Relaxed surfaces of Ni3Pt7 (R-3m)

Miller indices refer to the conventional cell with roughly a = 5.4 Å, c = 33.5 Å. A slab's termination, or an adsorbate's site, needn't be the most stable one. Unless it was free, the lattice is the bulk crystal's, which may come from another functional.

A (0001) slab (6 Ni and 14 Pt atoms, net moment 7.8 μB), relaxed in RPBE:
20
Lattice="5.5108 0 0 -2.7554 4.7725 0 0 0 23.0454" pbc="T T F"
Pt 0 0 7.1
Pt 2.755 0.012 7.134
Pt 1.389 2.38 7.134
Pt 4.122 2.38 7.134
Ni 2.755 1.591 9.443
Pt 0 1.589 9.484
Pt -1.379 3.978 9.484
Pt 1.379 3.978 9.484
Ni 1.378 0.795 11.523
Ni 4.133 0.795 11.523
Ni 0 3.182 11.523
Ni 2.755 3.182 11.523
Ni 0 0 13.603
Pt 2.755 0.002 13.562
Pt 1.379 2.385 13.562
Pt 4.131 2.385 13.562
Pt 0 1.578 15.911
Pt 2.755 1.591 15.945
Pt -1.389 3.983 15.911
Pt 1.389 3.983 15.911

A (0001) slab with H2O added as an adsorbate (2 H, 18 Ni, 1 O and 42 Pt atoms, net moment 24.1 μB), relaxed in RPBE with the first 36 atoms held:
63
Lattice="0 9.545 0 -8.2662 4.7725 0 0 0 23.0454" pbc="T T F"
Pt 0 0 5.85
Pt -2.755 4.772 5.85
Pt -5.511 9.545 5.85
Pt -4.122 2.38 5.884
Pt -1.389 2.38 5.884
Pt -5.511 4.785 5.884
Pt 0 4.785 5.884
Pt -6.878 7.152 5.884
Pt -4.144 7.152 5.884
Pt -1.367 7.152 5.884
Pt -2.755 9.557 5.884
Pt -6.899 11.925 5.884
Ni -2.755 1.591 8.193
Pt 0 1.589 8.234
Pt -6.89 3.978 8.234
Pt -4.131 3.978 8.234
Pt -1.379 3.978 8.234
Ni -5.511 6.363 8.193
Pt -2.755 6.361 8.234
Ni 0 6.363 8.193
Pt -6.887 8.751 8.234
Pt -4.135 8.751 8.234
Pt -1.376 8.751 8.234
Pt -5.511 11.134 8.234
Ni -1.378 0.795 10.273
Ni -5.511 3.182 10.273
Ni -2.755 3.182 10.273
Ni 0 3.182 10.273
Ni -6.888 5.568 10.273
Ni -4.133 5.568 10.273
Ni -1.378 5.568 10.273
Ni -5.511 7.954 10.273
Ni -2.755 7.954 10.273
Ni 0 7.954 10.273
Ni -6.888 10.34 10.273
Ni -4.133 10.34 10.273
Pt -4.131 2.385 12.313
Pt -1.38 2.385 12.313
Pt -5.513 4.774 12.307
Pt 0.001 4.774 12.307
Pt -6.887 7.159 12.307
Pt -4.135 7.157 12.307
Pt -1.378 7.157 12.307
Pt -2.756 9.548 12.313
Pt -6.891 11.932 12.307
Ni -0.001 0 12.356
Ni -2.756 4.772 12.356
Ni -5.511 9.545 12.357
Pt -6.898 3.982 14.661
Pt -4.126 3.988 14.656
Pt -1.388 3.988 14.659
Pt -8.263 6.351 14.66
Pt -5.513 6.364 14.69
Pt -2.757 6.354 14.662
Pt -0.002 6.363 14.69
Pt -6.882 8.755 14.661
Pt -4.147 8.752 14.655
Pt -1.366 8.752 14.658
Pt -5.516 11.124 14.655
Pt -2.758 11.136 14.703
O -2.693 1.605 17.692
H -2.289 2.487 17.746
H -1.933 10.545 17.741

A (0001) slab with NH3 added as an adsorbate (3 H, 1 N, 18 Ni and 42 Pt atoms, net moment 24 μB), relaxed in RPBE with the first 36 atoms held:
64
Lattice="0 9.545 0 -8.2662 4.7725 0 0 0 23.0454" pbc="T T F"
Pt 0 0 5.85
Pt -2.755 4.772 5.85
Pt -5.511 9.545 5.85
Pt -4.122 2.38 5.884
Pt -1.389 2.38 5.884
Pt -5.511 4.785 5.884
Pt 0 4.785 5.884
Pt -6.878 7.152 5.884
Pt -4.144 7.152 5.884
Pt -1.367 7.152 5.884
Pt -2.755 9.557 5.884
Pt -6.899 11.925 5.884
Ni -2.755 1.591 8.193
Pt 0 1.589 8.234
Pt -6.89 3.978 8.234
Pt -4.131 3.978 8.234
Pt -1.379 3.978 8.234
Ni -5.511 6.363 8.193
Pt -2.755 6.361 8.234
Ni 0 6.363 8.193
Pt -6.887 8.751 8.234
Pt -4.135 8.751 8.234
Pt -1.376 8.751 8.234
Pt -5.511 11.134 8.234
Ni -1.378 0.795 10.273
Ni -5.511 3.182 10.273
Ni -2.755 3.182 10.273
Ni 0 3.182 10.273
Ni -6.888 5.568 10.273
Ni -4.133 5.568 10.273
Ni -1.378 5.568 10.273
Ni -5.511 7.954 10.273
Ni -2.755 7.954 10.273
Ni 0 7.954 10.273
Ni -6.888 10.34 10.273
Ni -4.133 10.34 10.273
Pt -4.125 2.382 12.337
Pt -1.386 2.381 12.337
Pt -5.512 4.772 12.302
Pt 0.001 4.772 12.302
Pt -6.888 7.16 12.302
Pt -4.132 7.158 12.302
Pt -1.378 7.158 12.302
Pt -2.755 9.554 12.337
Pt -6.889 11.932 12.302
Ni -8.265 4.771 12.353
Ni -2.755 4.774 12.353
Ni -5.512 9.544 12.353
Pt -6.894 3.98 14.668
Pt -4.131 4.005 14.658
Pt -1.379 4.005 14.658
Pt -8.242 6.347 14.658
Pt -5.51 6.363 14.691
Pt -2.755 6.357 14.668
Pt 0 6.363 14.691
Pt -4.158 8.737 14.658
Pt -1.352 8.737 14.658
Pt -6.882 8.753 14.668
Pt -5.534 11.12 14.658
Pt -2.755 1.591 14.767
N -2.752 1.591 16.939
H -1.848 1.926 17.278
H -3.493 2.207 17.28
H -2.914 10.187 17.28
